Relaxed structures from a DFT study of gaseous Mo(allyl)(CO)2; name: (allyl)dicarbonylmolybdenum

They can include metastable forms and fragments. An ion may have rearranged or come apart. Learned potentials proposed many of the starting structures.

The neutral form of Mo(allyl)(CO)2 (5 C, 5 H, 1 Mo and 2 O atoms, doublet), relaxed in ωB97X-D3(BJ):
13
pbc="F F F"
Mo -0.994 0.206 0.576
C 0.94 0.613 -0.402
C 0.341 -0.51 -1.046
C -0.942 -0.333 -1.613
H 1.888 0.466 0.123
H 0.837 1.6 -0.879
H 0.771 -1.51 -0.937
H -1.477 -1.19 -2.034
H -1.179 0.64 -2.074
C -0.23 1.425 1.977
O 0.337 2.126 2.689
C -0.367 -1.297 1.546
O 0.073 -2.234 2.073

The cation of Mo(allyl)(CO)2 (5 C, 5 H, 1 Mo and 2 O atoms, charge +1, singlet), relaxed in ωB97X-D3(BJ):
13
pbc="F F F"
Mo -0.435 0.093 -1.222
C -1.119 -0.345 0.881
C -0.292 -1.365 0.353
C 1.05 -1.023 0.057
H -0.713 0.355 1.617
H -2.196 -0.532 0.967
H -0.725 -2.307 -0.015
H 1.605 -0.37 0.737
H 1.666 -1.737 -0.502
C 1.268 1.06 -1.274
O 2.246 1.642 -1.277
C -1.022 1.774 -0.404
O -1.332 2.756 0.082

The anion of Mo(allyl)(CO)2 (5 C, 5 H, 1 Mo and 2 O atoms, charge -1, singlet), relaxed in ωB97X-D3(BJ):
13
pbc="F F F"
Mo -0.86 0.299 0.566
C 1.008 0.679 -0.546
C 0.345 -0.472 -1.068
C -0.979 -0.361 -1.628
H 1.998 0.565 -0.093
H 0.859 1.65 -1.049
H 0.782 -1.465 -0.911
H -1.456 -1.268 -2.018
H -1.199 0.541 -2.228
C -0.206 1.288 2.1
O 0.312 1.866 2.986
C -0.454 -1.182 1.627
O -0.15 -2.139 2.262
